Relaxed point defects in GeZn6Li5Ba5K6TlF36 (Cm)

Each is one defect in a periodic cell, named by the atoms that it adds and removes. Nearby atoms may have rearranged, and its site needn't be the most stable one. Unless it was free, the lattice is the bulk crystal's, which may come from another functional.

One Zn vacancy (Ba10F72Ge2K12Li10Tl2Zn11), relaxed in r2SCAN:
119
Lattice="-10.0419 0 0.0066 -1.6194 8.6445 -9.3374 -13.2808 0 -18.6682" pbc="T T T"
F -17.415 7.138 -24.609
F -14.94 5.717 -24.503
F -22.412 7.213 -24.501
K -19.955 5.795 -24.407
Zn -16.638 5.768 -23.338
F -15.798 4.296 -22.197
F -15.759 7.08 -22.204
F -20.81 4.281 -22.142
F -18.304 5.655 -22.144
Ba -13.344 5.898 -22.117
F -20.866 7.123 -22.107
Li -20.047 5.682 -21.071
Li -14.977 2.961 -20.995
F -18.932 1.48 -19.936
K -16.542 5.811 -19.932
K -21.748 2.909 -19.843
F -16.712 3.118 -19.821
F -19.213 4.374 -19.764
F -14.118 4.429 -19.85
F -11.571 5.778 -19.753
F -14.424 1.744 -19.66
F -14.068 7.191 -19.693
F -19.097 7.346 -19.566
Zn -18.306 2.945 -18.648
Zn -13.274 5.767 -18.617
F -14.901 0 -17.515
F -17.477 1.476 -17.522
F -20.004 2.823 -17.545
Ba -15.033 2.99 -17.465
F -12.485 4.304 -17.486
F -14.995 5.795 -17.458
F -17.65 7.369 -17.493
F -12.562 1.394 -17.417
F -17.55 4.398 -17.435
Ba -10.054 5.59 -17.414
F -12.402 7.194 -17.43
Ba -19.903 0 -17.322
Li -16.632 0 -16.276
Li -11.684 2.829 -16.25
Li -16.638 5.725 -16.222
F -15.796 1.506 -15.272
F -18.32 0 -15.168
F -10.751 1.431 -15.17
F -13.321 2.928 -15.165
F -10.786 4.293 -15.171
F -15.863 7.232 -15.201
F -10.735 7.161 -15.22
K -18.335 2.849 -15.07
F -15.841 4.343 -15.14
K -13.294 5.762 -15.069
F -8.314 5.778 -15.133
K -13.316 0 -14.997
Zn -15.018 2.876 -14.001
Zn -10.013 5.76 -13.966
Zn -19.896 0 -13.922
Tl -16.45 0 -12.966
F -11.529 0 -12.896
F -14.139 1.565 -12.866
F -14.178 4.349 -12.859
F -9.204 1.521 -12.776
Ba -11.724 2.747 -12.78
F -16.684 2.99 -12.807
F -9.148 4.364 -12.812
F -11.647 5.674 -12.825
Ba -6.587 5.675 -12.839
F -14.309 7.179 -12.832
F -9.053 7.164 -12.784
Li -8.386 2.962 -11.74
Li -13.357 5.684 -11.657
K -10.13 0 -10.577
K -14.923 2.833 -10.595
F -7.271 7.164 -10.605
F -12.498 4.215 -10.512
F -5.051 5.527 -10.49
K -10.086 5.735 -10.512
F -12.449 1.454 -10.356
F -9.951 2.866 -10.415
F -7.551 4.27 -10.433
F -12.805 6.901 -10.322
F -15.24 0 -10.18
F -7.436 1.299 -10.235
Zn -11.654 2.878 -9.28
Zn -6.644 5.699 -9.317
Ge -6.705 0 -9.238
Ba -13.156 0 -8.187
F -8.186 0 -8.199
F -5.988 1.276 -8.162
F -8.342 5.822 -8.214
F -5.816 7.168 -8.191
F -10.783 1.451 -8.093
F -13.376 2.85 -8.121
Ba -8.434 3.055 -8.077
F -5.889 4.247 -8.104
F -10.866 4.34 -8.148
Ba -3.372 5.655 -8.135
F -10.943 7.25 -8.079
Li -4.977 2.92 -6.891
Li -10.064 5.816 -6.912
Li -10.056 0 -6.807
F -11.736 0 -5.862
F -4.202 1.413 -5.87
F -9.115 1.484 -5.883
F -6.694 2.867 -5.796
F -4.179 4.302 -5.809
F -9.166 4.351 -5.833
K -6.736 0 -5.711
K -11.675 2.882 -5.731
Zn -13.369 0 -4.691
Zn -8.394 2.884 -4.629
F -5.05 0 -3.571
F -2.648 1.465 -3.501
F -10.027 2.97 -3.488
Ba -4.967 2.969 -3.502
Tl -10.21 0 -3.425
F -7.434 1.481 -3.447
Zn -6.603 0 -2.345
K -3.288 0 -1.172
F -7.858 0 -0.917
Ge -0.065 0 -0.029
